Relaxed structures from a DFT study of the reaction Bi (adatom) + As (top layer) → Bi (top layer) + As (adatom) (an adatom's exchange into the top layer) on clean Si(001)-2×1, with its top layer of As

They can include metastable forms and reference structures, such as a clean host or a free molecule. Learned potentials proposed many of the starting structures, and made any amorphous part.

A slab (As16BiH32Si96, net moment 1 μB), relaxed in r2SCAN+rVV10 with the first 64 atoms held:
145
Lattice="15.3748 0 0 0 15.3748 0 0 0 25" pbc="T T F"
H 1.922 0.789 6
H 5.766 0.789 6
H 9.609 0.789 6
H 13.453 0.789 6
H 1.922 3.055 6
H 5.766 3.055 6
H 9.609 3.055 6
H 13.453 3.055 6
H 1.922 4.633 6
H 5.766 4.633 6
H 9.609 4.633 6
H 13.453 4.633 6
H 1.922 6.899 6
H 5.766 6.899 6
H 9.609 6.899 6
H 13.453 6.899 6
H 1.922 8.476 6
H 5.766 8.476 6
H 9.609 8.476 6
H 13.453 8.476 6
H 1.922 10.742 6
H 5.766 10.742 6
H 9.609 10.742 6
H 13.453 10.742 6
H 1.922 12.32 6
H 5.766 12.32 6
H 9.609 12.32 6
H 13.453 12.32 6
H 1.922 14.586 6
H 5.766 14.586 6
H 9.609 14.586 6
H 13.453 14.586 6
Si 1.922 1.922 6.968
Si 5.766 1.922 6.968
Si 9.609 1.922 6.968
Si 13.453 1.922 6.968
Si 1.922 5.766 6.968
Si 5.766 5.766 6.968
Si 9.609 5.766 6.968
Si 13.453 5.766 6.968
Si 1.922 9.609 6.968
Si 5.766 9.609 6.968
Si 9.609 9.609 6.968
Si 13.453 9.609 6.968
Si 1.922 13.453 6.968
Si 5.766 13.453 6.968
Si 9.609 13.453 6.968
Si 13.453 13.453 6.968
Si 0 1.922 8.327
Si 3.844 1.922 8.327
Si 7.687 1.922 8.327
Si 11.531 1.922 8.327
Si 0 5.766 8.327
Si 3.844 5.766 8.327
Si 7.687 5.766 8.327
Si 11.531 5.766 8.327
Si 0 9.609 8.327
Si 3.844 9.609 8.327
Si 7.687 9.609 8.327
Si 11.531 9.609 8.327
Si 0 13.453 8.327
Si 3.844 13.453 8.327
Si 7.687 13.453 8.327
Si 11.531 13.453 8.327
Si 3.876 0.001 9.682
Si 7.654 0.001 9.681
Si 11.571 0.001 9.683
Si 15.336 0 9.684
Si 3.886 3.844 9.685
Si 7.645 3.844 9.685
Si 11.575 3.844 9.685
Si 15.331 3.844 9.685
Si 3.876 7.686 9.682
Si 7.654 7.686 9.681
Si 11.571 7.687 9.683
Si 15.336 7.687 9.684
Si 3.882 11.531 9.683
Si 7.648 11.531 9.683
Si 11.576 11.531 9.686
Si 15.33 11.531 9.687
Si 1.921 3.844 10.936
Si 9.61 3.844 10.936
Si 9.612 7.699 10.948
Si 1.92 11.531 10.942
Si 9.611 11.531 10.94
Si 9.613 15.362 10.948
Si 1.919 7.702 10.951
Si 1.919 15.36 10.951
Si 5.766 0.016 11.124
Si 13.453 0.003 11.14
Si 5.766 7.671 11.124
Si 13.452 7.684 11.14
Si 5.766 11.531 11.141
Si 5.765 3.844 11.152
Si 13.453 3.844 11.156
Si 13.453 11.531 11.158
Si 1.92 1.919 12.233
Si 9.611 1.919 12.232
Si 1.92 5.769 12.233
Si 9.611 5.768 12.232
Si 1.907 9.626 12.263
Si 9.624 9.623 12.257
Si 1.906 13.436 12.263
Si 9.623 13.438 12.258
Si 5.766 9.584 12.523
Si 5.765 13.478 12.523
Si 5.765 1.921 12.565
Si 13.453 1.918 12.567
Si 5.765 5.767 12.565
Si 13.453 5.769 12.567
Si 13.453 9.593 12.558
Si 13.453 13.469 12.558
Si 0.17 1.915 13.748
Si 3.674 1.922 13.745
Si 7.857 1.923 13.744
Si 11.361 1.915 13.748
Si 0.17 5.773 13.749
Si 3.673 5.765 13.745
Si 7.857 5.765 13.744
Si 11.361 5.771 13.748
Si 3.71 9.577 13.726
Si 7.824 9.574 13.723
Si 3.71 13.486 13.727
Si 7.824 13.487 13.723
Si 0.14 9.642 13.777
Si 11.388 9.636 13.773
Si 0.14 13.421 13.777
Si 11.387 13.425 13.773
As 3.383 11.531 15.111
As 8.172 11.531 15.102
As 3.204 0 15.176
As 8.326 -0.001 15.175
As 0.643 3.844 15.172
As 3.199 3.844 15.174
As 8.331 3.843 15.173
As 10.888 3.843 15.172
As 0.643 7.696 15.177
As 3.204 7.688 15.176
As 8.326 7.688 15.176
As 10.887 7.694 15.176
As 0.477 11.531 15.223
As 11.033 11.531 15.217
As 0.643 15.367 15.176
As 10.887 15.367 15.176
Bi 5.77 11.53 16.594

A slab (As16BiH32Si96, net moment 1 μB), relaxed in r2SCAN+rVV10 with the first 64 atoms held:
145
Lattice="15.3748 0 0 0 15.3748 0 0 0 25" pbc="T T F"
H 1.922 0.789 6
H 5.766 0.789 6
H 9.609 0.789 6
H 13.453 0.789 6
H 1.922 3.055 6
H 5.766 3.055 6
H 9.609 3.055 6
H 13.453 3.055 6
H 1.922 4.633 6
H 5.766 4.633 6
H 9.609 4.633 6
H 13.453 4.633 6
H 1.922 6.899 6
H 5.766 6.899 6
H 9.609 6.899 6
H 13.453 6.899 6
H 1.922 8.476 6
H 5.766 8.476 6
H 9.609 8.476 6
H 13.453 8.476 6
H 1.922 10.742 6
H 5.766 10.742 6
H 9.609 10.742 6
H 13.453 10.742 6
H 1.922 12.32 6
H 5.766 12.32 6
H 9.609 12.32 6
H 13.453 12.32 6
H 1.922 14.586 6
H 5.766 14.586 6
H 9.609 14.586 6
H 13.453 14.586 6
Si 1.922 1.922 6.968
Si 5.766 1.922 6.968
Si 9.609 1.922 6.968
Si 13.453 1.922 6.968
Si 1.922 5.766 6.968
Si 5.766 5.766 6.968
Si 9.609 5.766 6.968
Si 13.453 5.766 6.968
Si 1.922 9.609 6.968
Si 5.766 9.609 6.968
Si 9.609 9.609 6.968
Si 13.453 9.609 6.968
Si 1.922 13.453 6.968
Si 5.766 13.453 6.968
Si 9.609 13.453 6.968
Si 13.453 13.453 6.968
Si 0 1.922 8.327
Si 3.844 1.922 8.327
Si 7.687 1.922 8.327
Si 11.531 1.922 8.327
Si 0 5.766 8.327
Si 3.844 5.766 8.327
Si 7.687 5.766 8.327
Si 11.531 5.766 8.327
Si 0 9.609 8.327
Si 3.844 9.609 8.327
Si 7.687 9.609 8.327
Si 11.531 9.609 8.327
Si 0 13.453 8.327
Si 3.844 13.453 8.327
Si 7.687 13.453 8.327
Si 11.531 13.453 8.327
Si 3.888 0 9.685
Si 7.644 0 9.685
Si 11.573 0 9.685
Si 15.332 0 9.685
Si 3.883 3.843 9.683
Si 7.649 3.844 9.685
Si 11.563 3.843 9.682
Si 15.341 3.842 9.681
Si 3.889 7.687 9.686
Si 7.643 7.687 9.687
Si 11.57 7.687 9.683
Si 15.336 7.687 9.683
Si 3.884 11.532 9.683
Si 7.649 11.531 9.684
Si 11.563 11.532 9.682
Si 15.342 11.532 9.681
Si 1.922 0 10.936
Si 9.609 0 10.937
Si 1.925 3.855 10.948
Si 1.924 7.687 10.939
Si 9.608 7.687 10.942
Si 1.925 11.519 10.948
Si 9.606 3.859 10.952
Si 9.606 11.516 10.952
Si 5.765 3.84 11.139
Si 13.453 3.827 11.124
Si 13.453 7.687 11.14
Si 5.766 11.535 11.139
Si 13.453 11.548 11.123
Si 5.766 0 11.156
Si 13.453 0 11.152
Si 5.765 7.687 11.158
Si 1.923 1.924 12.233
Si 9.607 1.925 12.233
Si 9.607 13.45 12.233
Si 1.924 13.45 12.232
Si 1.936 5.78 12.257
Si 9.595 5.783 12.265
Si 1.936 9.595 12.257
Si 9.594 9.591 12.264
Si 13.453 5.74 12.522
Si 13.453 9.635 12.522
Si 5.766 1.926 12.567
Si 13.452 1.923 12.565
Si 5.765 5.749 12.557
Si 5.765 9.626 12.558
Si 5.766 13.449 12.567
Si 13.452 13.452 12.565
Si 0.169 1.92 13.744
Si 3.674 1.928 13.747
Si 7.857 1.93 13.749
Si 11.361 1.922 13.746
Si 0.137 5.73 13.722
Si 11.399 5.733 13.728
Si 0.136 9.644 13.721
Si 11.399 9.642 13.727
Si 3.674 13.446 13.748
Si 7.857 13.446 13.749
Si 0.17 13.454 13.744
Si 11.361 13.454 13.746
Si 3.7 5.792 13.772
Si 7.826 5.799 13.778
Si 3.699 9.582 13.773
Si 7.826 9.576 13.778
As 0.482 7.687 15.101
As 11.079 7.688 15.113
As 0.644 -0.001 15.173
As 3.201 0 15.172
As 8.33 0 15.172
As 10.887 0 15.174
As 0.639 3.844 15.175
As 10.891 3.844 15.177
As 3.2 3.85 15.176
As 8.33 3.853 15.177
As 3.344 7.687 15.217
As 8.151 7.687 15.226
As 0.639 11.53 15.175
As 3.2 11.524 15.176
As 8.33 11.523 15.176
As 10.891 11.531 15.177
Bi 13.456 7.696 16.601

A slab (As16BiH32Si96, net moment 1 μB), relaxed in r2SCAN+rVV10 with the first 64 atoms held:
145
Lattice="15.3748 0 0 0 15.3748 0 0 0 25" pbc="T T F"
H 1.922 0.789 6
H 5.766 0.789 6
H 9.609 0.789 6
H 13.453 0.789 6
H 1.922 3.055 6
H 5.766 3.055 6
H 9.609 3.055 6
H 13.453 3.055 6
H 1.922 4.633 6
H 5.766 4.633 6
H 9.609 4.633 6
H 13.453 4.633 6
H 1.922 6.899 6
H 5.766 6.899 6
H 9.609 6.899 6
H 13.453 6.899 6
H 1.922 8.476 6
H 5.766 8.476 6
H 9.609 8.476 6
H 13.453 8.476 6
H 1.922 10.742 6
H 5.766 10.742 6
H 9.609 10.742 6
H 13.453 10.742 6
H 1.922 12.32 6
H 5.766 12.32 6
H 9.609 12.32 6
H 13.453 12.32 6
H 1.922 14.586 6
H 5.766 14.586 6
H 9.609 14.586 6
H 13.453 14.586 6
Si 1.922 1.922 6.968
Si 5.766 1.922 6.968
Si 9.609 1.922 6.968
Si 13.453 1.922 6.968
Si 1.922 5.766 6.968
Si 5.766 5.766 6.968
Si 9.609 5.766 6.968
Si 13.453 5.766 6.968
Si 1.922 9.609 6.968
Si 5.766 9.609 6.968
Si 9.609 9.609 6.968
Si 13.453 9.609 6.968
Si 1.922 13.453 6.968
Si 5.766 13.453 6.968
Si 9.609 13.453 6.968
Si 13.453 13.453 6.968
Si 0 1.922 8.327
Si 3.844 1.922 8.327
Si 7.687 1.922 8.327
Si 11.531 1.922 8.327
Si 0 5.766 8.327
Si 3.844 5.766 8.327
Si 7.687 5.766 8.327
Si 11.531 5.766 8.327
Si 0 9.609 8.327
Si 3.844 9.609 8.327
Si 7.687 9.609 8.327
Si 11.531 9.609 8.327
Si 0 13.453 8.327
Si 3.844 13.453 8.327
Si 7.687 13.453 8.327
Si 11.531 13.453 8.327
Si 3.888 0 9.684
Si 7.645 0 9.686
Si 11.573 0.001 9.685
Si 15.331 0 9.684
Si 3.879 3.839 9.671
Si 7.66 3.848 9.695
Si 11.558 3.849 9.694
Si 15.341 3.838 9.672
Si 3.884 7.687 9.681
Si 7.644 7.687 9.688
Si 11.574 7.687 9.688
Si 15.334 7.688 9.681
Si 3.879 11.536 9.671
Si 7.66 11.526 9.695
Si 11.558 11.527 9.694
Si 15.341 11.537 9.672
Si 1.922 0 10.932
Si 9.609 0 10.941
Si 1.922 3.843 10.932
Si 1.922 7.688 10.931
Si 9.609 7.686 10.946
Si 1.922 11.532 10.931
Si 9.61 3.888 10.992
Si 9.609 11.485 10.993
Si 5.755 3.825 11.12
Si 13.465 3.824 11.12
Si 5.759 7.687 11.148
Si 13.459 7.688 11.147
Si 5.754 11.551 11.12
Si 13.465 11.552 11.119
Si 5.767 0 11.155
Si 13.452 0 11.153
Si 1.922 1.922 12.227
Si 9.608 1.93 12.239
Si 1.921 5.765 12.227
Si 1.921 9.61 12.228
Si 9.608 13.444 12.239
Si 1.922 13.453 12.227
Si 9.609 5.825 12.323
Si 9.608 9.547 12.324
Si 5.737 5.73 12.524
Si 13.48 5.729 12.52
Si 5.735 9.645 12.521
Si 13.482 9.646 12.519
Si 5.763 1.924 12.565
Si 13.455 1.924 12.564
Si 5.762 13.45 12.565
Si 13.455 13.452 12.564
Si 0.17 1.925 13.741
Si 3.671 1.923 13.743
Si 11.363 1.927 13.749
Si 0.169 5.762 13.734
Si 3.673 5.764 13.736
Si 0.168 9.611 13.734
Si 3.674 9.611 13.736
Si 11.364 13.447 13.748
Si 0.173 13.452 13.742
Si 3.67 13.451 13.742
Si 7.855 1.927 13.751
Si 7.768 5.766 13.757
Si 11.451 5.764 13.755
Si 7.765 9.607 13.755
Si 11.451 9.605 13.754
Si 7.854 13.448 13.75
As 0.643 0.001 15.169
As 3.199 0.001 15.168
As 8.331 -0.001 15.175
As 10.887 -0.001 15.173
As 0.642 3.845 15.166
As 3.2 3.845 15.167
As 8.329 3.857 15.178
As 10.891 3.857 15.177
As 0.633 7.688 15.158
As 3.207 7.688 15.16
As 7.402 7.687 15.169
As 11.822 7.686 15.165
As 0.643 11.528 15.167
As 3.201 11.528 15.168
As 8.329 11.517 15.176
As 10.889 11.516 15.176
Bi 9.613 7.745 16.757

A slab (As16BiH32Si96, net moment 1 μB), relaxed in r2SCAN+rVV10 with the first 64 atoms held:
145
Lattice="15.3748 0 0 0 15.3748 0 0 0 25" pbc="T T F"
H 1.922 0.789 6
H 5.766 0.789 6
H 9.609 0.789 6
H 13.453 0.789 6
H 1.922 3.055 6
H 5.766 3.055 6
H 9.609 3.055 6
H 13.453 3.055 6
H 1.922 4.633 6
H 5.766 4.633 6
H 9.609 4.633 6
H 13.453 4.633 6
H 1.922 6.899 6
H 5.766 6.899 6
H 9.609 6.899 6
H 13.453 6.899 6
H 1.922 8.476 6
H 5.766 8.476 6
H 9.609 8.476 6
H 13.453 8.476 6
H 1.922 10.742 6
H 5.766 10.742 6
H 9.609 10.742 6
H 13.453 10.742 6
H 1.922 12.32 6
H 5.766 12.32 6
H 9.609 12.32 6
H 13.453 12.32 6
H 1.922 14.586 6
H 5.766 14.586 6
H 9.609 14.586 6
H 13.453 14.586 6
Si 1.922 1.922 6.968
Si 5.766 1.922 6.968
Si 9.609 1.922 6.968
Si 13.453 1.922 6.968
Si 1.922 5.766 6.968
Si 5.766 5.766 6.968
Si 9.609 5.766 6.968
Si 13.453 5.766 6.968
Si 1.922 9.609 6.968
Si 5.766 9.609 6.968
Si 9.609 9.609 6.968
Si 13.453 9.609 6.968
Si 1.922 13.453 6.968
Si 5.766 13.453 6.968
Si 9.609 13.453 6.968
Si 13.453 13.453 6.968
Si 0 1.922 8.327
Si 3.844 1.922 8.327
Si 7.687 1.922 8.327
Si 11.531 1.922 8.327
Si 0 5.766 8.327
Si 3.844 5.766 8.327
Si 7.687 5.766 8.327
Si 11.531 5.766 8.327
Si 0 9.609 8.327
Si 3.844 9.609 8.327
Si 7.687 9.609 8.327
Si 11.531 9.609 8.327
Si 0 13.453 8.327
Si 3.844 13.453 8.327
Si 7.687 13.453 8.327
Si 11.531 13.453 8.327
Si 3.885 0 9.683
Si 7.638 0 9.68
Si 11.573 0 9.683
Si 15.331 0 9.682
Si 3.88 3.839 9.674
Si 7.657 3.848 9.692
Si 11.56 3.848 9.693
Si 15.342 3.837 9.671
Si 3.887 7.687 9.682
Si 7.653 7.688 9.695
Si 11.575 7.687 9.69
Si 15.329 7.687 9.687
Si 3.879 11.536 9.672
Si 7.658 11.526 9.693
Si 11.559 11.526 9.694
Si 15.342 11.538 9.67
Si 1.92 0 10.932
Si 9.602 -0.001 10.926
Si 1.923 3.842 10.931
Si 1.922 7.687 10.932
Si 1.923 11.533 10.931
Si 9.607 3.883 10.985
Si 9.619 7.687 10.962
Si 9.607 11.488 10.988
Si 13.453 0 11.149
Si 5.756 3.828 11.126
Si 13.467 3.822 11.119
Si 5.763 7.688 11.149
Si 5.754 11.549 11.123
Si 13.467 11.553 11.118
Si 5.763 0.001 11.151
Si 13.451 7.687 11.16
Si 1.919 1.922 12.228
Si 9.6 1.922 12.227
Si 1.925 5.764 12.227
Si 1.924 9.61 12.226
Si 1.919 13.454 12.228
Si 9.6 13.451 12.228
Si 9.621 5.811 12.327
Si 9.621 9.561 12.332
Si 5.745 5.735 12.532
Si 13.477 5.72 12.53
Si 5.74 9.643 12.527
Si 13.478 9.655 12.528
Si 5.759 1.922 12.564
Si 13.453 1.919 12.562
Si 5.759 13.454 12.563
Si 13.452 13.455 12.562
Si 0.169 1.922 13.743
Si 3.669 1.922 13.743
Si 7.85 1.92 13.745
Si 11.355 1.895 13.736
Si 0.172 5.758 13.733
Si 3.675 5.762 13.739
Si 0.172 9.617 13.733
Si 3.673 9.613 13.739
Si 0.168 13.454 13.742
Si 3.669 13.453 13.743
Si 7.85 13.454 13.745
Si 11.354 13.476 13.737
Si 11.448 5.665 13.769
Si 7.786 5.754 13.762
Si 7.777 9.624 13.759
Si 11.452 9.706 13.771
As 0.641 0 15.17
As 3.198 0 15.17
As 8.325 0 15.175
As 10.884 -0.001 15.169
As 0.643 3.844 15.168
As 3.2 3.844 15.17
As 8.323 3.835 15.182
As 10.885 3.78 15.178
As 0.631 7.688 15.154
As 3.208 7.688 15.164
As 7.435 7.689 15.183
As 0.643 11.531 15.167
As 3.2 11.531 15.17
As 8.321 11.539 15.183
As 10.883 11.591 15.18
Bi 11.781 7.682 15.532
As 9.31 7.837 16.711
